Relaxed surfaces of Pd5ZnS (P4/mmm)

Miller indices refer to the conventional cell with roughly a = 3.9 Å, c = 6.8 Å. A slab's termination, or an adsorbate's site, needn't be the most stable one. Unless it was free, the lattice is the bulk crystal's, which may come from another functional.

A (001) slab with O2H added as an adsorbate (HO2Pd40S8Zn8), relaxed in RPBE with the first 30 atoms held:
59
Lattice="5.6345 5.6345 0 -5.6345 5.6345 0 0 0 28.1335" pbc="T T F"
S 0 0 6.224
S 0 5.634 6.224
Pd -1.438 1.438 7.375
Pd 1.438 1.438 7.375
Pd -4.196 4.196 7.375
Pd -1.438 4.196 7.375
Pd 1.438 4.196 7.375
Pd 4.196 4.196 7.375
Pd -1.438 7.073 7.375
Pd 1.438 7.073 7.375
Zn 0 2.817 9.301
Zn -2.817 5.634 9.301
Zn 2.817 5.634 9.301
Zn 0 8.452 9.301
Pd 0 0 9.373
Pd -2.817 2.817 9.355
Pd 2.817 2.817 9.355
Pd 0 5.634 9.373
Pd -1.402 1.402 11.345
Pd 1.402 1.402 11.345
Pd -4.232 4.232 11.345
Pd -1.402 4.232 11.345
Pd 1.402 4.232 11.345
Pd 4.232 4.232 11.345
Pd -1.402 7.037 11.345
Pd 1.402 7.037 11.345
S -2.817 2.817 12.769
S 2.817 2.817 12.769
S 0 0 12.864
S 0 5.634 12.864
Pd -1.409 1.432 14.304
Pd -1.425 4.232 14.297
Pd 1.395 4.21 14.292
Pd 4.198 4.222 14.307
Pd -4.201 7.04 14.292
Pd 1.424 7.032 14.298
Pd -1.398 7.053 14.293
Pd 1.408 9.833 14.304
Pd -2.816 2.816 16.292
Zn -0.002 2.834 16.325
Pd -5.628 5.639 16.251
Zn -2.799 5.631 16.324
Pd -0.001 5.631 16.307
Zn 2.799 5.634 16.317
Pd -2.833 8.434 16.273
Zn 0.003 8.431 16.317
Pd 1.408 1.41 18.245
Pd -1.406 9.856 18.204
Pd -4.238 4.24 18.252
Pd -1.384 4.245 18.271
Pd 1.389 4.256 18.265
Pd -1.38 7.018 18.265
Pd 1.386 7.022 18.264
Pd 4.238 7.025 18.251
O -5.574 5.692 19.548
S 2.813 8.445 19.463
S -2.8 8.466 19.459
O -5.427 5.834 21.021
H 5.169 5.19 21.324

A (001) slab with O2H added as an adsorbate (HO2Pd40S8Zn8), relaxed in RPBE with the first 30 atoms held:
59
Lattice="5.6345 5.6345 0 -5.6345 5.6345 0 0 0 28.1335" pbc="T T F"
S 0 0 6.224
S 0 5.634 6.224
Pd -1.438 1.438 7.375
Pd 1.438 1.438 7.375
Pd -4.196 4.196 7.375
Pd -1.438 4.196 7.375
Pd 1.438 4.196 7.375
Pd 4.196 4.196 7.375
Pd -1.438 7.073 7.375
Pd 1.438 7.073 7.375
Zn 0 2.817 9.301
Zn -2.817 5.634 9.301
Zn 2.817 5.634 9.301
Zn 0 8.452 9.301
Pd 0 0 9.373
Pd -2.817 2.817 9.355
Pd 2.817 2.817 9.355
Pd 0 5.634 9.373
Pd -1.402 1.402 11.345
Pd 1.402 1.402 11.345
Pd -4.232 4.232 11.345
Pd -1.402 4.232 11.345
Pd 1.402 4.232 11.345
Pd 4.232 4.232 11.345
Pd -1.402 7.037 11.345
Pd 1.402 7.037 11.345
S -2.817 2.817 12.769
S 2.817 2.817 12.769
S 0 0 12.864
S 0 5.634 12.864
Pd 1.397 1.43 14.305
Pd -4.206 4.237 14.284
Pd -1.398 4.205 14.285
Pd 1.428 4.239 14.305
Pd -1.429 7.031 14.304
Pd 4.205 7.03 14.284
Pd 1.397 7.064 14.284
Pd -1.398 9.838 14.301
Zn -0.013 2.82 16.325
Pd 2.82 2.819 16.266
Zn -2.814 5.621 16.325
Pd -0.001 5.636 16.303
Zn 2.814 5.645 16.329
Zn 0.013 8.447 16.327
Pd 2.816 8.45 16.251
Pd -0.002 11.265 16.294
Pd -1.382 1.384 18.26
Pd -1.394 4.243 18.259
Pd 1.355 4.271 18.283
Pd -4.268 6.998 18.261
Pd -1.354 6.992 18.285
Pd 1.395 7.022 18.261
Pd -1.367 9.901 18.272
Pd 1.384 9.883 18.258
S -2.817 8.444 19.328
S -2.816 2.817 19.431
O -2.754 8.374 21.09
O 1.84 3.584 21.694
H 1.131 2.921 21.836
